Relaxed structures from a DFT study of the gas-phase abstraction Si(CH3)4 + OH → Si(CH2)(CH3)3 + H2O

They can include metastable forms and fragments. Learned potentials proposed many of the starting structures.

A free molecule (4 C, 11 H and 1 Si atoms, doublet), relaxed in ωB97X-D3(BJ):
16
pbc="F F F"
C -1.409 0.948 -1.009
H -1.193 1.619 -1.849
H -2.479 0.813 -0.808
Si -0.088 0.064 -0.059
C -0.682 -0.233 1.693
H -1.609 -0.828 1.701
H -0.886 0.717 2.213
H 0.075 -0.783 2.276
C 0.29 -1.59 -0.864
H 0.642 -1.458 -1.9
H 1.077 -2.121 -0.303
H -0.603 -2.234 -0.89
C 1.468 1.108 -0.051
H 1.297 2.078 0.442
H 1.816 1.306 -1.078
H 2.282 0.593 0.485
